Relaxed crystal structures

SmGaTe2 (R-3m), relaxed in r2SCAN:
{"group": "R-3m", "cell": {"a": 4.433, "c": 22.792}, "sites": [["Sm", "3a", 0, 0, 0], ["Ga", "3b", 0, 0, 0.5], ["Te", "6c", 0, 0, 0.2529]]}

AgTa2Te4 (Pm), relaxed in r2SCAN:
{"group": "Pm", "cell": {"a": 6.701, "b": 3.613, "c": 7.92, "beta": 106.44}, "sites": [["Ag", "1a", 0, 0, 0], ["Ta", "1a", 0.2648, 0, 0.4638], ["Ta", "1b", 0.6196, 0.5, 0.4463], ["Te", "1a", 0.4407, 0, 0.1805], ["Te", "1a", 0.9337, 0, 0.6453], ["Te", "1b", 0.4544, 0.5, 0.7281], ["Te", "1b", 0.9472, 0.5, 0.2671]]}

AgTa2Te4 (C2/m), relaxed in r2SCAN:
{"group": "I2/m", "cell": {"a": 6.687, "b": 3.605, "c": 14.923, "beta": 91.77}, "sites": [["Ag", "2a", 0, 0, 0], ["Ta", "4i", 0.9303, 0, 0.2548], ["Te", "4i", 0.3286, 0, 0.3477], ["Te", "4i", 0.3455, 0, 0.8899]]}
